Relaxed structures: F-43m CuCl(100) on Pna21 CdP2(100)

2 cells of CuCl(100) on 1 of CdP2(100), with [001] along [001]; the film is strained by +1.4% and −3.0% in the plane and +1.5% along its normal. The learned potential PET-MAD placed the film on the substrate, for up to three pairs of terminations. DFT then relaxed up to 6 Å on each side of the interface, with the rest of the substrate held and the rest of the film rigid, and the same atoms of each slab alone.

The interface (8 Cd, 18 Cl, 18 Cu and 16 P atoms), relaxed in r2SCAN+rVV10:
60
Lattice="5.1701 0 0 0 5.4024 0 0 0 56" pbc="T T F"
P 4.522 2.498 7.121
Cd 2.795 0.645 7.407
P 3.411 3.843 8.414
P 0.71 1.497 8.566
P 1.788 3.017 9.672
Cd 0.014 4.845 10.012
Cd 2.588 2.16 11.906
P 4.375 0.318 12.241
P 3.357 4.176 13.364
P 0.772 1.226 13.489
P 1.79 5.085 14.612
Cd 0.003 3.242 14.947
Cd 2.588 0.541 16.865
P 4.375 2.384 17.2
P 3.357 3.927 18.324
P 0.772 1.475 18.448
P 1.79 3.019 19.572
Cd 0.003 4.861 19.907
Cd 2.561 2.152 21.831
P 4.356 0.306 22.156
P 3.294 4.182 23.275
P 0.723 1.259 23.414
P 1.864 5.222 24.575
Cd 5.01 3.178 24.92
Cu 3.05 0.991 25.989
Cu 1.334 4.518 26.628
Cl 2.75 2.9 27.161
Cl 4.842 0.406 27.293
Cu 3.836 1.648 29.533
Cl 0.147 3.195 29.648
Cl 2.332 0.135 29.784
Cu 3.582 3.922 30.934
Cu 0.804 1.458 30.992
Cl 4.88 0.077 32.425
Cl 2.295 2.778 32.425
Cu 3.587 1.427 33.777
Cu 1.002 4.128 33.777
Cl 2.295 0.077 35.129
Cl 4.88 2.778 35.129
Cu 1.002 1.427 36.482
Cu 3.587 4.128 36.482
Cl 4.88 0.077 37.834
Cl 2.295 2.778 37.834
Cu 3.587 1.427 39.186
Cu 1.002 4.128 39.186
Cl 2.295 0.077 40.538
Cl 4.88 2.778 40.538
Cu 1.002 1.427 41.89
Cu 3.587 4.128 41.89
Cl 4.88 0.077 43.242
Cl 2.295 2.778 43.242
Cu 3.582 1.411 44.581
Cu 1.031 4.151 44.61
Cl 2.285 0.116 45.947
Cl 4.846 2.804 45.902
Cu 1.01 1.715 47.384
Cu 3.392 4.117 47.394
Cl 4.876 0.128 48.58
Cu 1.137 3.98 48.603
Cl 2.623 2.477 48.819

The strained slab of F-43m CuCl(100) alone (18 Cl and 18 Cu atoms), relaxed in r2SCAN+rVV10:
36
Lattice="5.1701 0 0 0 5.4024 0 0 0 35.84" pbc="T T F"
Cl 2.615 2.796 7.037
Cl 4.85 5.153 7.026
Cu 1.141 1.278 7.171
Cu 0.82 3.521 8.268
Cu 4.094 1.474 8.396
Cl 2.353 0.095 9.576
Cl 4.895 2.783 10.075
Cu 1.275 1.177 11.204
Cu 3.378 4.334 11.191
Cl 4.881 0.098 12.513
Cl 2.296 2.799 12.513
Cu 3.589 1.448 13.865
Cu 1.003 4.15 13.865
Cl 2.296 0.098 15.217
Cl 4.881 2.799 15.217
Cu 1.003 1.448 16.569
Cu 3.589 4.15 16.569
Cl 4.881 0.098 17.921
Cl 2.296 2.799 17.921
Cu 3.589 1.448 19.273
Cu 1.003 4.15 19.273
Cl 2.296 0.098 20.625
Cl 4.881 2.799 20.625
Cu 1.003 1.448 21.978
Cu 3.589 4.15 21.978
Cl 4.881 0.098 23.33
Cl 2.296 2.799 23.33
Cu 3.583 1.433 24.669
Cu 1.032 4.172 24.698
Cl 2.286 0.137 26.035
Cl 4.848 2.825 25.99
Cu 1.011 1.736 27.472
Cu 3.393 4.138 27.482
Cl 4.877 0.149 28.668
Cu 1.139 4.001 28.691
Cl 2.624 2.498 28.907

The interface (8 Cd, 18 Cl, 18 Cu and 16 P atoms), relaxed in r2SCAN+rVV10:
60
Lattice="5.1701 0 0 0 5.4024 0 0 0 57.6" pbc="T T F"
P 4.522 2.498 7.131
Cd 2.795 0.645 7.417
P 3.411 3.843 8.424
P 0.71 1.497 8.576
P 1.788 3.017 9.682
Cd 0.014 4.845 10.022
Cd 2.588 2.16 11.915
P 4.375 0.318 12.25
P 3.357 4.176 13.374
P 0.772 1.226 13.498
P 1.79 5.085 14.622
Cd 0.003 3.242 14.957
Cd 2.588 0.541 16.875
P 4.375 2.384 17.21
P 3.357 3.927 18.334
P 0.772 1.475 18.458
P 1.79 3.019 19.582
Cd 0.003 4.861 19.917
Cd 2.592 2.145 21.822
P 4.385 0.323 22.166
P 3.324 4.187 23.243
P 0.823 1.167 23.422
Cd 0.072 3.234 24.639
P 1.829 5.065 24.641
Cu 2.69 0.514 26.439
Cl 3.525 2.648 26.486
Cu 4.47 3.737 28.337
Cl 1.005 2.347 28.562
Cl 3.128 0.007 28.694
Cu 1.354 4.202 29.804
Cu 4.783 2.158 30.285
Cl 0.49 0.183 31.372
Cl 3.037 2.905 31.4
Cu 1.831 1.477 32.717
Cu 4.416 4.178 32.717
Cl 3.123 0.126 34.069
Cl 0.538 2.827 34.069
Cu 4.416 1.477 35.421
Cu 1.831 4.178 35.421
Cl 0.538 0.126 36.773
Cl 3.123 2.827 36.773
Cu 1.831 1.477 38.125
Cu 4.416 4.178 38.125
Cl 3.123 0.126 39.477
Cl 0.538 2.827 39.477
Cu 4.416 1.477 40.829
Cu 1.831 4.178 40.829
Cl 0.538 0.126 42.181
Cl 3.123 2.827 42.181
Cu 1.831 1.477 43.533
Cu 4.416 4.178 43.533
Cl 3.123 0.126 44.882
Cl 0.537 2.826 44.854
Cu 4.461 1.473 46.238
Cu 1.795 4.17 46.237
Cl 3.122 2.818 47.54
Cl 0.541 0.121 47.602
Cu 1.403 1.907 48.711
Cu 4.858 3.726 48.705
Cl 0.537 2.811 50.495

The strained slab of F-43m CuCl(100) alone (18 Cl and 18 Cu atoms), relaxed in r2SCAN+rVV10:
36
Lattice="5.1701 0 0 0 5.4024 0 0 0 38.4" pbc="T T F"
Cl 3.602 3.003 6.955
Cu 3.252 1.514 8.426
Cu 4.331 3.757 8.98
Cl 0.999 2.477 9.456
Cl 3.159 5.383 9.923
Cu 4.442 1.952 10.845
Cu 1.028 3.963 11.061
Cl 0.409 0.235 12.336
Cl 3.015 2.877 12.338
Cu 1.819 1.452 13.658
Cu 4.404 4.153 13.658
Cl 3.111 0.102 15.01
Cl 0.526 2.803 15.01
Cu 4.404 1.452 16.362
Cu 1.819 4.153 16.362
Cl 0.526 0.102 17.714
Cl 3.111 2.803 17.714
Cu 1.819 1.452 19.066
Cu 4.404 4.153 19.066
Cl 3.111 0.102 20.418
Cl 0.526 2.803 20.418
Cu 4.404 1.452 21.77
Cu 1.819 4.153 21.77
Cl 0.526 0.102 23.122
Cl 3.111 2.803 23.122
Cu 1.819 1.452 24.474
Cu 4.404 4.153 24.474
Cl 3.111 0.101 25.823
Cl 0.525 2.802 25.795
Cu 4.449 1.448 27.179
Cu 1.783 4.146 27.178
Cl 0.529 0.096 28.543
Cl 3.11 2.793 28.482
Cu 4.846 3.701 29.646
Cu 1.391 1.883 29.652
Cl 0.525 2.786 31.436
